Relaxed structures: Pm-3m TlBr(100) on Cmc21 Si2N2O(110)

8 cells of TlBr(100) on 5 of Si2N2O(110), with [01-1] along [1-1-4]; the film is strained by +4.4% and −3.0% in the plane and −0.2% along its normal. The learned potential PET-MAD placed the film on the substrate, for up to three pairs of terminations. DFT then relaxed up to 6 Å on each side of the interface, with the rest of the substrate held and the rest of the film rigid, and the same atoms of each slab alone.

The interface (40 Br, 80 N, 40 O, 80 Si and 40 Tl atoms), relaxed in r2SCAN+rVV10:
280
Lattice="-9.6977 5.2174 0 -4.8488 -10.4348 0 0 0 51.84" pbc="T T F"
N -8.97 -8.176 6.748
N -4.121 -8.176 6.748
N -8.97 -2.959 6.748
N -4.121 -2.959 6.748
N -8.97 2.259 6.748
Si -7.467 -7.814 7.165
Si -12.316 -2.596 7.165
Si -7.467 -2.596 7.165
Si -2.618 -2.596 7.165
Si -7.467 2.621 7.165
O -11.732 -6.332 7.275
O -6.883 -6.331 7.275
O -11.732 -1.114 7.275
O -6.883 -1.114 7.275
O -2.034 -1.114 7.275
N -6.517 -8.973 7.907
N -11.366 -3.756 7.907
N -6.517 -3.756 7.907
N -11.366 1.462 7.907
N -6.517 1.462 7.907
Si -4.821 -8.752 8.148
Si -9.67 -3.534 8.148
Si -4.821 -3.534 8.148
Si -9.67 1.683 8.148
Si -4.821 1.683 8.148
Si -12.12 -5.211 8.427
Si -7.272 -5.211 8.427
Si -2.423 -5.211 8.427
Si -7.272 0.007 8.427
Si -2.423 0.007 8.427
N -13.802 -5.028 8.716
N -8.953 -5.028 8.716
N -4.104 -5.028 8.716
N -8.953 0.19 8.716
N -4.104 0.19 8.716
O -9.477 -7.665 9.382
O -4.629 -7.665 9.382
O -9.477 -2.448 9.382
O -4.629 -2.448 9.382
O -9.477 2.77 9.382
Si -9.701 -6.121 9.833
Si -4.852 -6.121 9.833
Si -9.701 -0.904 9.833
Si -4.852 -0.904 9.833
Si -9.701 4.314 9.833
N -11.379 -5.725 9.892
N -6.53 -5.725 9.892
N -11.379 -0.508 9.892
N -6.53 -0.508 9.892
N -1.681 -0.508 9.892
N -8.95 -5.929 11.372
N -4.102 -5.929 11.372
Si -12.126 -5.556 11.435
Si -7.277 -5.556 11.435
N -8.95 -0.711 11.372
N -4.102 -0.711 11.372
Si -12.126 -0.338 11.435
Si -7.277 -0.338 11.435
Si -2.429 -0.338 11.435
N -8.951 4.506 11.372
O -7.019 -9.261 11.966
O -11.867 -4.044 11.966
O -7.019 -4.044 11.966
O -2.17 -4.044 11.966
O -7.019 1.174 11.966
N -11.373 -6.66 12.526
N -6.524 -6.66 12.526
N -11.373 -1.443 12.526
N -6.524 -1.443 12.526
N -1.675 -1.443 12.526
Si -9.699 -6.429 12.842
Si -4.85 -6.429 12.842
Si -9.699 -1.212 12.842
Si -4.85 -1.212 12.842
Si -9.699 4.005 12.842
Si -7.274 -8.107 13.08
Si -12.123 -2.889 13.08
Si -7.274 -2.889 13.08
Si -2.425 -2.889 13.08
Si -7.274 2.328 13.08
N -8.948 -7.876 13.396
N -4.1 -7.876 13.396
N -8.948 -2.659 13.396
N -4.1 -2.659 13.396
N -8.948 2.559 13.396
O -14.292 -5.275 13.957
O -9.443 -5.275 13.957
O -4.594 -5.275 13.957
O -9.443 -0.058 13.957
O -4.594 -0.058 13.957
Si -4.85 -8.98 14.492
Si -9.699 -3.763 14.492
Si -4.85 -3.763 14.492
Si -9.699 1.455 14.492
Si -4.85 1.455 14.492
N -6.524 -8.594 14.557
N -11.373 -3.377 14.557
N -6.524 -3.377 14.557
N -1.675 -3.377 14.557
N -6.524 1.84 14.557
N -13.797 -3.612 16.034
N -8.948 -3.612 16.034
N -4.1 -3.612 16.034
N -8.948 1.605 16.034
N -4.1 1.605 16.034
Si -7.274 -8.444 16.099
Si -12.123 -3.227 16.099
Si -7.274 -3.227 16.099
Si -2.425 -3.227 16.099
Si -7.274 1.991 16.099
O -7.019 -6.931 16.634
O -11.868 -1.714 16.634
O -7.019 -1.714 16.634
O -2.17 -1.714 16.634
O -7.019 3.503 16.634
N -11.373 -4.33 17.195
N -6.524 -4.33 17.195
N -11.373 0.887 17.195
N -6.524 0.887 17.195
N -1.675 0.887 17.195
Si -4.85 -9.317 17.511
Si -9.699 -4.1 17.511
Si -4.85 -4.1 17.511
Si -9.699 1.118 17.511
Si -4.85 1.118 17.511
Si -12.123 -5.777 17.748
Si -7.274 -5.777 17.748
Si -12.123 -0.56 17.748
Si -7.274 -0.56 17.748
Si -2.425 -0.56 17.748
N -13.797 -5.547 18.065
N -8.948 -5.547 18.065
N -4.1 -5.547 18.065
N -8.948 -0.329 18.065
N -4.1 -0.329 18.065
O -4.594 -8.163 18.625
O -9.443 -2.946 18.625
O -4.594 -2.946 18.625
O -9.443 2.272 18.625
O -4.594 2.272 18.625
Si -4.858 -6.649 19.148
Si -9.699 -6.655 19.166
N -11.376 -6.293 19.215
N -6.531 -6.269 19.227
Si -9.698 -1.436 19.159
Si -4.855 -1.434 19.16
N -6.53 -1.061 19.227
N -11.371 -1.049 19.222
N -1.679 -1.044 19.231
Si -9.704 3.785 19.153
N -8.962 -6.487 20.721
N -4.103 -6.466 20.69
N -8.953 -1.281 20.711
N -4.111 -1.255 20.707
N -8.949 3.95 20.696
Si -12.111 -6.102 20.757
Si -7.293 -6.065 20.763
Si -12.118 -0.85 20.757
Si -7.276 -0.867 20.772
Si -2.437 -0.848 20.769
O -11.901 -4.542 21.156
O -7.083 -4.517 21.213
O -2.234 -4.518 21.211
O -7.06 0.675 21.222
O -2.219 0.693 21.247
N -6.529 -7.144 21.895
N -11.372 -1.946 21.876
N -6.545 -1.949 21.917
N -1.676 -1.942 21.887
N -6.53 3.264 21.902
Si -4.84 -6.987 22.139
Si -9.688 3.434 22.147
Si -9.701 -6.956 22.222
Si -9.687 -1.81 22.174
Si -4.866 -1.694 22.195
Si -12.057 -3.477 22.387
Si -2.408 -3.427 22.444
Si -7.281 -8.64 22.46
Si -7.284 -3.452 22.46
Si -7.206 1.746 22.464
N -4.064 -8.433 22.652
N -4.096 -3.17 22.71
N -8.934 1.986 22.691
N -8.956 -3.22 22.785
N -4.094 2.047 22.799
O -4.449 -5.86 23.313
O -9.329 -0.655 23.334
O -4.523 -0.584 23.323
O -9.319 4.566 23.312
Si -5.012 -9.586 23.396
O -9.355 -5.826 23.363
Si -5.018 -4.36 23.412
Si -9.9 0.835 23.424
N -6.484 -9.149 23.85
Si -9.822 -4.324 23.813
N -6.535 -4.062 23.842
N -11.427 -3.995 23.823
Si -4.93 0.927 23.831
N -11.412 1.175 23.836
N -6.551 1.229 23.897
Tl -7.12 -6.694 25.307
Tl -12.117 -2.04 25.522
Tl -7.223 -1.084 25.522
Br -4.059 0.947 25.916
Tl -8.667 2.855 25.945
Br -9.136 -4.105 25.984
Br -10.254 -0.336 27.418
Br -12.666 -5.102 27.527
Br -4.842 -6.793 27.629
Br -1.769 -1.615 27.557
Br -5.689 -2.846 27.679
Br -6.934 1.23 27.89
Tl -3.117 -4.134 29.03
Tl -4.342 -0.441 29.329
Tl -5.578 -9.536 29.357
Tl -10.601 -6.729 29.621
Tl -11.784 -2.629 29.569
Tl -8.041 -1.361 29.592
Tl -6.761 -5.284 29.695
Tl -9.397 2.36 29.686
Br -8.079 -7.979 31.491
Br -4.442 -6.674 31.491
Br -12.928 -5.37 31.491
Br -9.291 -4.066 31.491
Br -5.654 -2.761 31.491
Br -2.018 -1.457 31.491
Br -10.503 -0.153 31.491
Br -6.867 1.152 31.491
Tl -5.654 -9.283 33.463
Tl -10.503 -6.674 33.463
Tl -6.867 -5.37 33.463
Tl -3.23 -4.066 33.463
Tl -11.716 -2.761 33.463
Tl -8.079 -1.457 33.463
Tl -4.442 -0.153 33.463
Tl -9.291 2.456 33.463
Br -8.079 -7.979 35.435
Br -4.442 -6.674 35.435
Br -12.928 -5.37 35.435
Br -9.291 -4.066 35.435
Br -5.654 -2.761 35.435
Br -2.018 -1.457 35.435
Br -10.503 -0.153 35.435
Br -6.867 1.152 35.435
Tl -5.654 -9.283 37.407
Tl -10.503 -6.674 37.407
Tl -6.867 -5.37 37.407
Tl -3.23 -4.066 37.407
Tl -11.716 -2.761 37.407
Tl -8.079 -1.457 37.407
Tl -4.442 -0.153 37.407
Tl -9.291 2.456 37.407
Br -8.079 -7.979 39.378
Br -4.442 -6.674 39.378
Br -12.928 -5.37 39.378
Br -9.291 -4.066 39.378
Br -5.654 -2.761 39.378
Br -2.018 -1.457 39.378
Br -10.503 -0.153 39.378
Br -6.867 1.152 39.378
Tl -5.656 -9.291 41.131
Tl -10.505 -6.683 41.131
Tl -3.232 -4.074 41.131
Tl -8.08 -1.465 41.131
Tl -6.868 -5.379 41.656
Tl -11.716 -2.77 41.656
Tl -4.443 -0.161 41.656
Tl -9.292 2.447 41.656
Br -8.082 -7.981 43.364
Br -12.931 -5.372 43.364
Br -5.657 -2.763 43.364
Br -10.506 -0.155 43.364
Br -4.444 -6.679 43.484
Br -9.293 -4.07 43.484
Br -2.02 -1.461 43.484
Br -6.869 1.147 43.484
Tl -5.653 -9.29 44.958
Tl -10.502 -6.681 44.958
Tl -3.229 -4.072 44.958
Tl -8.078 -1.464 44.958

The strained slab of Pm-3m TlBr(100) alone (40 Br and 40 Tl atoms), relaxed in r2SCAN+rVV10:
80
Lattice="-9.6977 5.2174 0 -4.8488 -10.4348 0 0 0 33.6" pbc="T T F"
Tl -6.869 -5.364 7.382
Tl -11.717 -2.753 7.382
Tl -4.443 -0.146 7.381
Tl -9.292 2.462 7.381
Br -8.084 -7.969 8.787
Br -12.93 -5.36 8.784
Br -5.657 -2.752 8.784
Br -10.507 -0.143 8.788
Br -4.444 -6.664 8.905
Br -9.295 -4.056 8.905
Br -2.02 -1.448 8.903
Br -6.868 1.161 8.904
Tl -5.655 -9.277 10.596
Tl -10.508 -6.665 10.598
Tl -3.234 -4.056 10.597
Tl -8.079 -1.451 10.596
Tl -6.869 -5.365 11.105
Tl -11.717 -2.75 11.105
Tl -4.443 -0.142 11.104
Tl -9.293 2.462 11.104
Br -8.08 -7.966 12.863
Br -4.443 -6.661 12.863
Br -12.929 -5.357 12.863
Br -9.292 -4.053 12.863
Br -5.655 -2.748 12.863
Br -2.019 -1.444 12.863
Br -10.504 -0.14 12.863
Br -6.867 1.165 12.863
Tl -5.655 -9.27 14.834
Tl -10.504 -6.661 14.834
Tl -6.867 -5.357 14.834
Tl -3.231 -4.053 14.834
Tl -11.716 -2.748 14.834
Tl -8.08 -1.444 14.834
Tl -4.443 -0.14 14.834
Tl -9.292 2.469 14.834
Br -8.08 -7.966 16.806
Br -4.443 -6.661 16.806
Br -12.929 -5.357 16.806
Br -9.292 -4.053 16.806
Br -5.655 -2.748 16.806
Br -2.019 -1.444 16.806
Br -10.504 -0.14 16.806
Br -6.867 1.165 16.806
Tl -5.655 -9.27 18.778
Tl -10.504 -6.661 18.778
Tl -6.867 -5.357 18.778
Tl -3.231 -4.053 18.778
Tl -11.716 -2.748 18.778
Tl -8.08 -1.444 18.778
Tl -4.443 -0.14 18.778
Tl -9.292 2.469 18.778
Br -8.08 -7.966 20.75
Br -4.443 -6.661 20.75
Br -12.929 -5.357 20.75
Br -9.292 -4.053 20.75
Br -5.655 -2.748 20.75
Br -2.019 -1.444 20.75
Br -10.504 -0.14 20.75
Br -6.867 1.165 20.75
Tl -5.657 -9.279 22.502
Tl -10.506 -6.67 22.502
Tl -3.232 -4.061 22.502
Tl -8.081 -1.453 22.502
Tl -6.868 -5.366 23.027
Tl -11.717 -2.757 23.027
Tl -4.444 -0.149 23.027
Tl -9.293 2.46 23.027
Br -8.083 -7.968 24.735
Br -12.932 -5.359 24.735
Br -5.658 -2.75 24.735
Br -10.507 -0.142 24.735
Br -4.445 -6.666 24.856
Br -9.294 -4.057 24.856
Br -2.021 -1.448 24.856
Br -6.87 1.16 24.856
Tl -5.654 -9.277 26.329
Tl -10.503 -6.668 26.329
Tl -3.23 -4.059 26.329
Tl -8.079 -1.451 26.329
